Relaxed structures: Co4N

In Co4N, one Co atom in 28 (12-fold site) was replaced by Si or Sb. All runs used one cell of 35 atoms, in which the atoms and the lattice relaxed.

Co4N (started in Pm-3m), spin-polarized, relaxed in r2SCAN+rVV10:
{"group": "R-3m", "cell": {"a": 5.223, "c": 6.399}, "sites": [["Co", "3a", 0, 0, 0], ["Co", "9e", 0, 0.5, 0], ["N", "3b", 0, 0, 0.5]]}

Si substituting for Co (12-fold site) in Co4N (Pm-3m), 1 in 28, spin-polarized, relaxed in r2SCAN:
{"group": "R-3", "cell": {"a": 13.878, "c": 6.39}, "sites": [["Co", "9e", 0, 0.5, 0], ["Co", "18f", 0.0229, 0.1163, 0.3265], ["Co", "18f", 0.0236, 0.6188, 0.3337], ["Co", "18f", 0.0474, 0.2381, 0.6657], ["Co", "18f", 0.0695, 0.8599, 0.0011], ["N", "3b", 0, 0, 0.5], ["N", "18f", 0.0477, 0.2387, 0.1676], ["Si", "3a", 0, 0, 0]]}

Si substituting for Co (12-fold site) in Co4N (Pm-3m), 1 in 28, spin-polarized, relaxed in PBEsol:
{"group": "R-3", "cell": {"a": 13.719, "c": 6.35}, "sites": [["Co", "9e", 0, 0.5, 0], ["Co", "18f", 0.0237, 0.6192, 0.3341], ["Co", "18f", 0.0239, 0.1164, 0.3251], ["Co", "18f", 0.0482, 0.2384, 0.6648], ["Co", "18f", 0.0699, 0.8598, 0.9999], ["N", "3b", 0, 0, 0.5], ["N", "18f", 0.0479, 0.239, 0.1669], ["Si", "3a", 0, 0, 0]]}

Si substituting for Co (12-fold site) in Co4N (Pm-3m), 1 in 28, spin-polarized, relaxed in r2SCAN+rVV10:
{"group": "R-3", "cell": {"a": 13.835, "c": 6.373}, "sites": [["Co", "9e", 0, 0.5, 0], ["Co", "18f", 0.0232, 0.1166, 0.3268], ["Co", "18f", 0.0235, 0.6188, 0.3341], ["Co", "18f", 0.0474, 0.2382, 0.6658], ["Co", "18f", 0.0696, 0.8599, 0.0008], ["N", "3b", 0, 0, 0.5], ["N", "18f", 0.0477, 0.2388, 0.1676], ["Si", "3a", 0, 0, 0]]}

Sb substituting for Co (12-fold site) in Co4N (Pm-3m), 1 in 28, spin-polarized, relaxed in r2SCAN:
{"group": "R-3", "cell": {"a": 13.97, "c": 6.437}, "sites": [["Co", "9e", 0, 0.5, 0], ["Co", "18f", 0.0237, 0.121, 0.3393], ["Co", "18f", 0.024, 0.6197, 0.3313], ["Co", "18f", 0.047, 0.2387, 0.6689], ["Co", "18f", 0.073, 0.8546, 0.9995], ["N", "3b", 0, 0, 0.5], ["N", "18f", 0.0477, 0.2389, 0.1677], ["Sb", "3a", 0, 0, 0]]}

Sb substituting for Co (12-fold site) in Co4N (Pm-3m), 1 in 28, spin-polarized, relaxed in PBEsol:
{"group": "R-3", "cell": {"a": 13.82, "c": 6.389}, "sites": [["Co", "9e", 0, 0.5, 0], ["Co", "18f", 0.0243, 0.6205, 0.331], ["Co", "18f", 0.0251, 0.1244, 0.3471], ["Co", "18f", 0.0468, 0.2369, 0.6701], ["Co", "18f", 0.0759, 0.8497, 0.9982], ["N", "3b", 0, 0, 0.5], ["N", "18f", 0.0478, 0.2383, 0.1663], ["Sb", "3a", 0, 0, 0]]}

Sb substituting for Co (12-fold site) in Co4N (Pm-3m), 1 in 28, spin-polarized, relaxed in r2SCAN+rVV10:
{"group": "R-3", "cell": {"a": 13.923, "c": 6.419}, "sites": [["Co", "9e", 0, 0.5, 0], ["Co", "18f", 0.024, 0.1212, 0.3394], ["Co", "18f", 0.024, 0.6197, 0.3314], ["Co", "18f", 0.047, 0.2386, 0.6692], ["Co", "18f", 0.0731, 0.8546, 0.9993], ["N", "3b", 0, 0, 0.5], ["N", "18f", 0.0476, 0.2389, 0.1677], ["Sb", "3a", 0, 0, 0]]}
